Relaxed structures from a DFT study of acetic acid adsorbed on Ir(111), with a quarter layer of O in fcc hollows (2×2)

They can include metastable forms and reference structures, such as a clean host or a free molecule. Learned potentials proposed many of the starting structures, and made any amorphous part.

A slab (C2H4Ir64O6), relaxed in r2SCAN+rVV10 with the first 32 atoms held:
76
Lattice="10.8437 0 0 -5.4218 9.3909 0 0 0 29" pbc="T T F"
Ir 0 1.565 5
Ir 2.711 1.565 5
Ir 5.422 1.565 5
Ir 8.133 1.565 5
Ir -1.355 3.913 5
Ir 1.355 3.913 5
Ir 4.066 3.913 5
Ir 6.777 3.913 5
Ir -2.711 6.261 5
Ir 0 6.261 5
Ir 2.711 6.261 5
Ir 5.422 6.261 5
Ir -4.066 8.608 5
Ir -1.355 8.608 5
Ir 1.355 8.608 5
Ir 4.066 8.608 5
Ir 1.355 0.783 7.213
Ir 4.066 0.783 7.213
Ir 6.777 0.783 7.213
Ir 9.488 0.783 7.213
Ir 0 3.13 7.213
Ir 2.711 3.13 7.213
Ir 5.422 3.13 7.213
Ir 8.133 3.13 7.213
Ir -1.355 5.478 7.213
Ir 1.355 5.478 7.213
Ir 4.066 5.478 7.213
Ir 6.777 5.478 7.213
Ir -2.711 7.826 7.213
Ir 0 7.826 7.213
Ir 2.711 7.826 7.213
Ir 5.422 7.826 7.213
Ir -1.35 2.349 9.38
Ir 1.359 2.343 9.398
Ir 6.785 2.343 9.405
Ir 4.071 2.35 9.381
Ir -2.703 4.692 9.376
Ir 0.002 4.692 9.382
Ir 2.719 4.691 9.38
Ir 5.422 4.691 9.381
Ir -4.063 7.05 9.403
Ir -1.354 7.043 9.397
Ir 1.359 7.044 9.382
Ir 4.072 7.043 9.398
Ir -5.407 9.383 9.4
Ir -2.714 9.385 9.403
Ir 0.007 9.386 9.376
Ir 2.712 9.386 9.379
Ir 0.057 1.619 11.612
Ir 2.661 1.613 11.628
Ir 5.476 1.595 11.636
Ir 8.074 1.599 11.623
Ir -1.355 3.909 11.558
Ir 1.358 3.857 11.632
Ir 4.07 3.911 11.561
Ir 6.779 3.852 11.636
Ir -2.645 6.28 11.62
Ir -0.054 6.292 11.634
Ir 2.761 6.286 11.631
Ir 5.356 6.281 11.628
Ir -1.339 8.541 11.62
Ir 4.048 8.532 11.611
Ir -4.076 8.614 11.631
Ir 1.359 8.61 11.558
O 4.059 0.778 12.836
O 1.356 5.478 12.847
O 6.778 5.487 12.838
O 9.501 0.776 12.859
O -3.835 8.479 13.74
H 10.303 0.267 14.116
C -4.391 8.744 14.815
O 5.327 9.372 14.97
H -2.673 8.239 15.952
C -3.751 8.29 16.082
H -4.117 7.282 16.297
H -4.025 8.94 16.909

A slab (C2H4Ir64O6), relaxed in r2SCAN+rVV10 with the first 32 atoms held:
76
Lattice="10.8437 0 0 -5.4218 9.3909 0 0 0 29" pbc="T T F"
Ir 0 1.565 5
Ir 2.711 1.565 5
Ir 5.422 1.565 5
Ir 8.133 1.565 5
Ir -1.355 3.913 5
Ir 1.355 3.913 5
Ir 4.066 3.913 5
Ir 6.777 3.913 5
Ir -2.711 6.261 5
Ir 0 6.261 5
Ir 2.711 6.261 5
Ir 5.422 6.261 5
Ir -4.066 8.608 5
Ir -1.355 8.608 5
Ir 1.355 8.608 5
Ir 4.066 8.608 5
Ir 1.355 0.783 7.213
Ir 4.066 0.783 7.213
Ir 6.777 0.783 7.213
Ir 9.488 0.783 7.213
Ir 0 3.13 7.213
Ir 2.711 3.13 7.213
Ir 5.422 3.13 7.213
Ir 8.133 3.13 7.213
Ir -1.355 5.478 7.213
Ir 1.355 5.478 7.213
Ir 4.066 5.478 7.213
Ir 6.777 5.478 7.213
Ir -2.711 7.826 7.213
Ir 0 7.826 7.213
Ir 2.711 7.826 7.213
Ir 5.422 7.826 7.213
Ir 1.356 2.343 9.407
Ir 4.071 2.349 9.382
Ir 6.781 2.343 9.398
Ir -1.352 2.35 9.378
Ir -2.704 4.691 9.379
Ir 0 4.69 9.379
Ir 2.719 4.692 9.378
Ir 5.423 4.692 9.382
Ir -4.063 7.044 9.382
Ir -1.35 7.042 9.396
Ir 1.358 7.049 9.402
Ir 4.067 7.043 9.4
Ir -5.415 9.386 9.375
Ir -2.71 9.386 9.38
Ir 0.011 9.384 9.396
Ir 2.703 9.383 9.406
Ir 0.058 1.598 11.622
Ir 2.657 1.597 11.636
Ir 5.472 1.615 11.628
Ir 8.078 1.616 11.607
Ir -1.351 3.909 11.56
Ir 1.358 3.853 11.636
Ir 4.067 3.912 11.559
Ir 6.778 3.856 11.631
Ir -2.658 6.29 11.632
Ir -0.068 6.285 11.619
Ir 2.775 6.276 11.627
Ir 5.37 6.289 11.635
Ir -1.371 8.538 11.621
Ir 4.085 8.537 11.612
Ir -4.066 8.61 11.558
Ir 1.37 8.614 11.631
O 4.075 0.776 12.837
O 1.351 5.487 12.838
O 6.778 5.478 12.845
O 9.477 0.776 12.864
O 1.117 8.486 13.737
H 8.59 0.401 14.113
C 1.573 8.914 14.806
O 8.085 0.212 14.961
H 0.311 7.695 15.995
H 5.46 0.039 16.139
C 0.809 8.659 16.06
H 1.455 8.717 16.931

A slab (C2H4Ir64O6), relaxed in r2SCAN+rVV10 with the first 32 atoms held:
76
Lattice="10.8437 0 0 -5.4218 9.3909 0 0 0 29" pbc="T T F"
Ir 0 1.565 5
Ir 2.711 1.565 5
Ir 5.422 1.565 5
Ir 8.133 1.565 5
Ir -1.355 3.913 5
Ir 1.355 3.913 5
Ir 4.066 3.913 5
Ir 6.777 3.913 5
Ir -2.711 6.261 5
Ir 0 6.261 5
Ir 2.711 6.261 5
Ir 5.422 6.261 5
Ir -4.066 8.608 5
Ir -1.355 8.608 5
Ir 1.355 8.608 5
Ir 4.066 8.608 5
Ir 1.355 0.783 7.213
Ir 4.066 0.783 7.213
Ir 6.777 0.783 7.213
Ir 9.488 0.783 7.213
Ir 0 3.13 7.213
Ir 2.711 3.13 7.213
Ir 5.422 3.13 7.213
Ir 8.133 3.13 7.213
Ir -1.355 5.478 7.213
Ir 1.355 5.478 7.213
Ir 4.066 5.478 7.213
Ir 6.777 5.478 7.213
Ir -2.711 7.826 7.213
Ir 0 7.826 7.213
Ir 2.711 7.826 7.213
Ir 5.422 7.826 7.213
Ir -1.351 2.349 9.383
Ir 1.36 2.343 9.399
Ir 6.778 2.343 9.407
Ir 4.069 2.35 9.379
Ir -2.703 4.692 9.377
Ir 0.001 4.692 9.383
Ir 2.718 4.691 9.379
Ir 5.422 4.69 9.378
Ir -4.064 7.049 9.402
Ir -1.354 7.043 9.4
Ir 1.359 7.044 9.382
Ir 4.072 7.042 9.395
Ir -5.412 9.385 9.396
Ir -2.719 9.383 9.407
Ir 0.007 9.386 9.375
Ir 2.712 9.386 9.38
Ir 0.051 1.615 11.629
Ir 2.656 1.615 11.61
Ir 5.482 1.599 11.621
Ir 8.079 1.597 11.637
Ir -1.355 3.912 11.559
Ir 1.356 3.856 11.631
Ir 4.071 3.909 11.56
Ir 6.78 3.854 11.636
Ir -2.648 6.275 11.627
Ir -0.051 6.289 11.635
Ir 2.764 6.29 11.632
Ir 5.355 6.285 11.619
Ir -1.337 8.537 11.61
Ir 4.051 8.537 11.621
Ir -4.052 8.614 11.632
Ir 1.356 8.61 11.558
O 9.497 0.775 12.834
O 1.357 5.477 12.845
O 6.773 5.488 12.841
O 4.057 0.778 12.862
O -4.305 8.477 13.738
H 3.236 0.29 14.114
C -3.761 8.766 14.813
O 2.78 0.017 14.966
H 5.369 8.213 15.935
C -4.405 8.327 16.083
H -3.988 7.353 16.35
H -4.184 9.025 16.887

A slab (C2H4Ir64O6), relaxed in r2SCAN+rVV10 with the first 32 atoms held:
76
Lattice="10.8437 0 0 -5.4218 9.3909 0 0 0 29" pbc="T T F"
Ir 0 1.565 5
Ir 2.711 1.565 5
Ir 5.422 1.565 5
Ir 8.133 1.565 5
Ir -1.355 3.913 5
Ir 1.355 3.913 5
Ir 4.066 3.913 5
Ir 6.777 3.913 5
Ir -2.711 6.261 5
Ir 0 6.261 5
Ir 2.711 6.261 5
Ir 5.422 6.261 5
Ir -4.066 8.608 5
Ir -1.355 8.608 5
Ir 1.355 8.608 5
Ir 4.066 8.608 5
Ir 1.355 0.783 7.213
Ir 4.066 0.783 7.213
Ir 6.777 0.783 7.213
Ir 9.488 0.783 7.213
Ir 0 3.13 7.213
Ir 2.711 3.13 7.213
Ir 5.422 3.13 7.213
Ir 8.133 3.13 7.213
Ir -1.355 5.478 7.213
Ir 1.355 5.478 7.213
Ir 4.066 5.478 7.213
Ir 6.777 5.478 7.213
Ir -2.711 7.826 7.213
Ir 0 7.826 7.213
Ir 2.711 7.826 7.213
Ir 5.422 7.826 7.213
Ir 1.356 2.343 9.406
Ir 4.071 2.349 9.382
Ir 6.782 2.343 9.398
Ir -1.352 2.35 9.378
Ir -2.703 4.691 9.379
Ir 0 4.69 9.379
Ir 2.719 4.692 9.377
Ir 5.423 4.692 9.382
Ir -4.063 7.044 9.382
Ir -1.35 7.042 9.396
Ir 1.358 7.049 9.402
Ir 4.067 7.043 9.4
Ir -5.415 9.386 9.375
Ir -2.71 9.386 9.38
Ir 0.01 9.384 9.396
Ir 2.703 9.383 9.407
Ir 0.059 1.598 11.622
Ir 2.657 1.597 11.636
Ir 5.473 1.615 11.629
Ir 8.078 1.616 11.609
Ir -1.351 3.909 11.56
Ir 1.358 3.853 11.636
Ir 4.067 3.912 11.559
Ir 6.778 3.856 11.631
Ir -2.658 6.29 11.632
Ir -0.067 6.284 11.619
Ir 2.775 6.276 11.627
Ir 5.371 6.289 11.635
Ir -1.371 8.537 11.621
Ir 4.085 8.537 11.61
Ir -4.066 8.61 11.558
Ir 1.37 8.614 11.632
O 4.075 0.776 12.834
O 1.351 5.488 12.84
O 6.779 5.477 12.845
O 9.477 0.777 12.863
O 1.119 8.478 13.737
H 8.65 0.302 14.114
C 1.655 8.779 14.813
O 8.19 0.037 14.968
H -0.078 8.334 15.95
C 1.001 8.345 16.081
H 1.326 7.323 16.291
H 1.298 8.983 16.909

A slab (C2H4Ir64O6), relaxed in r2SCAN+rVV10 with the first 32 atoms held:
76
Lattice="10.8437 0 0 -5.4218 9.3909 0 0 0 29" pbc="T T F"
Ir 0 1.565 5
Ir 2.711 1.565 5
Ir 5.422 1.565 5
Ir 8.133 1.565 5
Ir -1.355 3.913 5
Ir 1.355 3.913 5
Ir 4.066 3.913 5
Ir 6.777 3.913 5
Ir -2.711 6.261 5
Ir 0 6.261 5
Ir 2.711 6.261 5
Ir 5.422 6.261 5
Ir -4.066 8.608 5
Ir -1.355 8.608 5
Ir 1.355 8.608 5
Ir 4.066 8.608 5
Ir 1.355 0.783 7.213
Ir 4.066 0.783 7.213
Ir 6.777 0.783 7.213
Ir 9.488 0.783 7.213
Ir 0 3.13 7.213
Ir 2.711 3.13 7.213
Ir 5.422 3.13 7.213
Ir 8.133 3.13 7.213
Ir -1.355 5.478 7.213
Ir 1.355 5.478 7.213
Ir 4.066 5.478 7.213
Ir 6.777 5.478 7.213
Ir -2.711 7.826 7.213
Ir 0 7.826 7.213
Ir 2.711 7.826 7.213
Ir 5.422 7.826 7.213
Ir 2.715 0.002 9.375
Ir -1.351 2.346 9.382
Ir 1.36 2.341 9.421
Ir 6.78 2.346 9.402
Ir 4.068 2.364 9.414
Ir -2.704 4.692 9.373
Ir 0.019 4.677 9.415
Ir 2.705 4.679 9.441
Ir 5.414 4.689 9.396
Ir -4.067 7.043 9.368
Ir -1.355 7.046 9.403
Ir 1.379 7.035 9.416
Ir 4.07 7.04 9.417
Ir -5.414 9.386 9.366
Ir 0.009 9.389 9.378
Ir 2.713 9.387 9.384
Ir -0.031 6.287 11.548
Ir 0.021 1.55 11.602
Ir 2.681 1.554 11.612
Ir 5.477 1.583 11.633
Ir 8.087 1.59 11.642
Ir -1.355 3.925 11.551
Ir 1.306 3.9 11.608
Ir 4.058 3.929 11.611
Ir 6.787 3.856 11.631
Ir -2.67 6.291 11.625
Ir 2.729 6.278 11.604
Ir 5.433 6.313 11.592
Ir -4.06 8.611 11.56
Ir -1.36 8.568 11.629
Ir 1.359 8.581 11.56
Ir 4.083 8.588 11.612
O 4.086 0.788 12.875
O 9.476 0.787 12.889
O 6.779 5.465 12.866
O 1.13 3.932 13.585
O 4.003 4.134 13.655
O 2.891 6.104 13.661
H 0.769 3.081 13.868
C 3.421 5.103 14.231
C 3.363 5.073 15.722
H 2.36 4.744 15.999
H 4.095 4.375 16.118
H 3.516 6.074 16.121

A slab (C2H4Ir64O6), relaxed in rev-vdW-DF2 with the first 32 atoms held:
76
Lattice="10.9141 0 0 -5.4571 9.4519 0 0 0 29.1885" pbc="T T F"
Ir 0 1.575 5.033
Ir 2.729 1.575 5.033
Ir 5.457 1.575 5.033
Ir 8.186 1.575 5.033
Ir -1.364 3.938 5.033
Ir 1.364 3.938 5.033
Ir 4.092 3.938 5.033
Ir 6.821 3.938 5.033
Ir -2.729 6.302 5.033
Ir 0 6.302 5.033
Ir 2.729 6.302 5.033
Ir 5.457 6.302 5.033
Ir -4.092 8.664 5.033
Ir -1.364 8.664 5.033
Ir 1.364 8.664 5.033
Ir 4.092 8.664 5.033
Ir 1.364 0.788 7.26
Ir 4.092 0.788 7.26
Ir 6.821 0.788 7.26
Ir 9.55 0.788 7.26
Ir 0 3.15 7.26
Ir 2.729 3.15 7.26
Ir 5.457 3.15 7.26
Ir 8.186 3.15 7.26
Ir -1.364 5.514 7.26
Ir 1.364 5.514 7.26
Ir 4.092 5.514 7.26
Ir 6.821 5.514 7.26
Ir -2.729 7.877 7.26
Ir 0 7.877 7.26
Ir 2.729 7.877 7.26
Ir 5.457 7.877 7.26
Ir -1.362 2.365 9.44
Ir 4.096 2.364 9.444
Ir -2.723 4.723 9.441
Ir 0 4.722 9.44
Ir 2.735 4.723 9.439
Ir 5.458 4.723 9.444
Ir -4.09 7.089 9.444
Ir -5.452 9.447 9.437
Ir -2.727 9.448 9.442
Ir 1.364 2.358 9.475
Ir 6.825 2.359 9.465
Ir -1.36 7.088 9.463
Ir 1.366 7.096 9.464
Ir 4.094 7.089 9.467
Ir 0.01 9.446 9.458
Ir 2.719 9.444 9.467
Ir -1.36 3.935 11.635
Ir 4.094 3.938 11.633
Ir -4.093 8.666 11.632
Ir 0.051 1.605 11.694
Ir 2.681 1.604 11.71
Ir 5.5 1.624 11.7
Ir 8.138 1.624 11.676
Ir 1.366 3.885 11.708
Ir 6.822 3.886 11.704
Ir -2.679 6.329 11.705
Ir -0.062 6.322 11.692
Ir 2.787 6.313 11.699
Ir 5.41 6.328 11.708
Ir -1.381 8.601 11.694
Ir 4.112 8.599 11.682
Ir 1.382 8.671 11.707
O 4.102 0.781 12.933
O 1.36 5.523 12.934
O 6.823 5.513 12.937
O 9.535 0.778 12.96
O 1.129 8.549 13.828
H 8.661 0.403 14.22
C 1.586 8.975 14.908
O 8.144 0.208 15.074
H 0.296 7.754 16.088
H 5.496 0.052 16.244
C 0.808 8.719 16.161
H 1.454 8.763 17.044

A slab (C2H4Ir64O6), relaxed in vdW-DF2 with the first 32 atoms held:
76
Lattice="11.2731 0 0 -5.6365 9.7628 0 0 0 30.1484" pbc="T T F"
Ir 0 1.627 5.198
Ir 2.818 1.627 5.198
Ir 5.637 1.627 5.198
Ir 8.455 1.627 5.198
Ir -1.409 4.068 5.198
Ir 1.409 4.068 5.198
Ir 4.227 4.068 5.198
Ir 7.045 4.068 5.198
Ir -2.818 6.509 5.198
Ir 0 6.509 5.198
Ir 2.818 6.509 5.198
Ir 5.637 6.509 5.198
Ir -4.227 8.949 5.198
Ir -1.409 8.949 5.198
Ir 1.409 8.949 5.198
Ir 4.227 8.949 5.198
Ir 1.409 0.814 7.499
Ir 4.227 0.814 7.499
Ir 7.045 0.814 7.499
Ir 9.864 0.814 7.499
Ir 0 3.254 7.499
Ir 2.818 3.254 7.499
Ir 5.637 3.254 7.499
Ir 8.455 3.254 7.499
Ir -1.409 5.695 7.499
Ir 1.409 5.695 7.499
Ir 4.227 5.695 7.499
Ir 7.045 5.695 7.499
Ir -2.818 8.136 7.499
Ir 0 8.136 7.499
Ir 2.818 8.136 7.499
Ir 5.637 8.136 7.499
Ir -1.408 2.442 9.741
Ir 4.23 2.441 9.745
Ir -2.811 4.877 9.739
Ir 0 4.879 9.741
Ir 2.825 4.878 9.739
Ir 5.637 4.879 9.743
Ir -4.225 7.322 9.742
Ir -5.63 9.758 9.736
Ir -2.817 9.76 9.743
Ir 1.407 2.438 9.775
Ir 7.045 2.439 9.763
Ir -1.407 7.323 9.765
Ir 1.41 7.329 9.768
Ir 4.226 7.322 9.764
Ir 0.012 9.756 9.76
Ir 2.811 9.758 9.77
Ir -1.403 4.064 12.005
Ir 4.227 4.064 12.003
Ir -4.224 8.95 12.004
Ir 0.089 1.677 12.112
Ir 2.713 1.683 12.117
Ir 5.727 1.704 12.105
Ir 8.358 1.711 12.083
Ir 1.406 3.958 12.117
Ir 7.047 3.982 12.109
Ir 2.928 6.547 12.103
Ir -2.736 6.554 12.111
Ir -0.111 6.556 12.097
Ir 5.555 6.555 12.112
Ir -1.424 8.834 12.099
Ir 4.255 8.832 12.083
Ir 1.433 8.958 12.073
O 4.235 0.812 13.233
O 1.408 5.705 13.235
O 9.838 0.801 13.273
O 7.045 5.696 13.276
O 1.231 8.844 14.339
H 8.979 0.323 14.689
C 1.76 9.178 15.414
O 8.541 0.08 15.553
H 0.418 8.006 16.595
C 1.084 8.855 16.725
H 0.492 9.723 17.028
H 1.823 8.659 17.501

A slab (C2H4Ir64O6), relaxed in rev-vdW-DF2 with the first 32 atoms held:
76
Lattice="10.9141 0 0 -5.4571 9.4519 0 0 0 29.1885" pbc="T T F"
Ir 0 1.575 5.033
Ir 2.729 1.575 5.033
Ir 5.457 1.575 5.033
Ir 8.186 1.575 5.033
Ir -1.364 3.938 5.033
Ir 1.364 3.938 5.033
Ir 4.092 3.938 5.033
Ir 6.821 3.938 5.033
Ir -2.729 6.302 5.033
Ir 0 6.302 5.033
Ir 2.729 6.302 5.033
Ir 5.457 6.302 5.033
Ir -4.092 8.664 5.033
Ir -1.364 8.664 5.033
Ir 1.364 8.664 5.033
Ir 4.092 8.664 5.033
Ir 1.364 0.788 7.26
Ir 4.092 0.788 7.26
Ir 6.821 0.788 7.26
Ir 9.55 0.788 7.26
Ir 0 3.15 7.26
Ir 2.729 3.15 7.26
Ir 5.457 3.15 7.26
Ir 8.186 3.15 7.26
Ir -1.364 5.514 7.26
Ir 1.364 5.514 7.26
Ir 4.092 5.514 7.26
Ir 6.821 5.514 7.26
Ir -2.729 7.877 7.26
Ir 0 7.877 7.26
Ir 2.729 7.877 7.26
Ir 5.457 7.877 7.26
Ir 2.732 0.003 9.436
Ir -1.361 2.361 9.442
Ir -2.722 4.724 9.434
Ir 6.82 7.089 9.43
Ir -5.452 9.448 9.429
Ir 2.73 9.449 9.445
Ir 0.008 9.45 9.439
Ir 1.367 2.357 9.486
Ir 4.093 2.38 9.475
Ir 6.824 2.362 9.468
Ir 0.02 4.708 9.475
Ir 2.72 4.71 9.503
Ir 5.447 4.72 9.457
Ir -1.366 7.093 9.465
Ir 1.388 7.079 9.476
Ir 4.096 7.086 9.482
Ir -1.366 3.951 11.625
Ir -0.031 6.328 11.624
Ir 1.367 8.638 11.634
Ir -4.087 8.667 11.634
Ir 0.019 1.56 11.675
Ir 2.702 1.56 11.682
Ir 5.51 1.591 11.704
Ir 8.142 1.599 11.715
Ir 1.312 3.926 11.688
Ir 6.831 3.886 11.701
Ir 4.085 3.955 11.685
Ir -2.691 6.331 11.697
Ir 2.744 6.32 11.68
Ir 5.473 6.352 11.663
Ir -1.369 8.627 11.701
Ir 4.107 8.646 11.684
O 4.114 0.794 12.964
O 9.537 0.792 12.976
O 6.824 5.501 12.956
O 1.14 3.952 13.674
O 4.026 4.158 13.741
O 2.908 6.143 13.749
H 0.774 3.092 13.961
C 3.445 5.136 14.322
C 3.431 5.132 15.821
H 3.84 4.192 16.204
H 2.398 5.272 16.164
H 4.03 5.978 16.187

A slab (C2H4Ir64O6), relaxed in vdW-DF2 with the first 32 atoms held:
76
Lattice="11.2731 0 0 -5.6365 9.7628 0 0 0 30.1484" pbc="T T F"
Ir 0 1.627 5.198
Ir 2.818 1.627 5.198
Ir 5.637 1.627 5.198
Ir 8.455 1.627 5.198
Ir -1.409 4.068 5.198
Ir 1.409 4.068 5.198
Ir 4.227 4.068 5.198
Ir 7.045 4.068 5.198
Ir -2.818 6.509 5.198
Ir 0 6.509 5.198
Ir 2.818 6.509 5.198
Ir 5.637 6.509 5.198
Ir -4.227 8.949 5.198
Ir -1.409 8.949 5.198
Ir 1.409 8.949 5.198
Ir 4.227 8.949 5.198
Ir 1.409 0.814 7.499
Ir 4.227 0.814 7.499
Ir 7.045 0.814 7.499
Ir 9.864 0.814 7.499
Ir 0 3.254 7.499
Ir 2.818 3.254 7.499
Ir 5.637 3.254 7.499
Ir 8.455 3.254 7.499
Ir -1.409 5.695 7.499
Ir 1.409 5.695 7.499
Ir 4.227 5.695 7.499
Ir 7.045 5.695 7.499
Ir -2.818 8.136 7.499
Ir 0 8.136 7.499
Ir 2.818 8.136 7.499
Ir 5.637 8.136 7.499
Ir 2.822 0.01 9.738
Ir -1.408 2.438 9.743
Ir -2.812 4.878 9.732
Ir 7.041 7.321 9.731
Ir -5.629 9.761 9.727
Ir 0.009 9.761 9.739
Ir 2.819 9.762 9.745
Ir 1.41 2.439 9.792
Ir 7.045 2.441 9.775
Ir 4.227 2.461 9.788
Ir 0.023 4.861 9.78
Ir 2.812 4.859 9.807
Ir 5.626 4.877 9.762
Ir -1.415 7.33 9.765
Ir 1.44 7.309 9.783
Ir 4.229 7.323 9.784
Ir -1.416 4.083 11.993
Ir -0.033 6.541 11.998
Ir -4.21 8.95 12.008
Ir 1.416 8.915 12.009
Ir 0.056 1.619 12.077
Ir 2.728 1.64 12.087
Ir 5.736 1.665 12.116
Ir 8.374 1.67 12.126
Ir 1.335 4.049 12.08
Ir 7.058 3.96 12.112
Ir 4.217 4.089 12.062
Ir 2.838 6.531 12.064
Ir -2.727 6.563 12.106
Ir 5.614 6.607 12.053
Ir -1.406 8.854 12.112
Ir 4.247 8.891 12.088
O 4.245 0.824 13.273
O 9.845 0.82 13.319
O 7.048 5.681 13.265
O 1.19 4.11 14.12
O 4.161 4.334 14.184
O 3.03 6.326 14.204
H 0.685 3.338 14.429
C 3.579 5.316 14.772
C 3.544 5.286 16.285
H 2.569 4.895 16.585
H 4.325 4.634 16.671
H 3.648 6.294 16.682

A slab (Ir64O4), relaxed in r2SCAN+rVV10 with the first 32 atoms held:
68
Lattice="10.8437 0 0 -5.4218 9.3909 0 0 0 25" pbc="T T F"
Ir 0 1.565 5
Ir 2.711 1.565 5
Ir 5.422 1.565 5
Ir 8.133 1.565 5
Ir -1.355 3.913 5
Ir 1.355 3.913 5
Ir 4.066 3.913 5
Ir 6.777 3.913 5
Ir -2.711 6.261 5
Ir 0 6.261 5
Ir 2.711 6.261 5
Ir 5.422 6.261 5
Ir -4.066 8.608 5
Ir -1.355 8.608 5
Ir 1.355 8.608 5
Ir 4.066 8.608 5
Ir 1.355 0.783 7.213
Ir 4.066 0.783 7.213
Ir 6.777 0.783 7.213
Ir 9.488 0.783 7.213
Ir 0 3.13 7.213
Ir 2.711 3.13 7.213
Ir 5.422 3.13 7.213
Ir 8.133 3.13 7.213
Ir -1.355 5.478 7.213
Ir 1.355 5.478 7.213
Ir 4.066 5.478 7.213
Ir 6.777 5.478 7.213
Ir -2.711 7.826 7.213
Ir 0 7.826 7.213
Ir 2.711 7.826 7.213
Ir 5.422 7.826 7.213
Ir 8.13 0 9.376
Ir -1.354 2.347 9.382
Ir 1.361 2.331 9.397
Ir 4.073 2.344 9.384
Ir 6.782 2.346 9.4
Ir -2.705 4.692 9.379
Ir -0.001 4.693 9.382
Ir 2.72 4.707 9.394
Ir 5.426 4.69 9.382
Ir -4.063 7.045 9.381
Ir -1.364 7.048 9.402
Ir 1.359 7.047 9.375
Ir 4.082 7.048 9.408
Ir -2.706 9.389 9.383
Ir 0.02 9.379 9.4
Ir 5.414 9.381 9.407
Ir 1.367 3.91 11.548
Ir -0.042 6.242 11.549
Ir 0.065 1.6 11.621
Ir 2.665 1.588 11.632
Ir 5.486 1.596 11.629
Ir 8.083 1.629 11.637
Ir -1.312 3.929 11.558
Ir 4.028 3.934 11.556
Ir 6.778 3.861 11.634
Ir 2.71 6.216 11.609
Ir 5.438 6.246 11.622
Ir -2.666 6.287 11.634
Ir -1.346 8.547 11.623
Ir -4.061 8.607 11.567
Ir 1.358 8.578 11.622
Ir 4.124 8.546 11.692
O 4.079 0.789 12.845
O 9.487 0.858 12.851
O 6.807 5.452 12.889
O 2.663 7.76 12.923
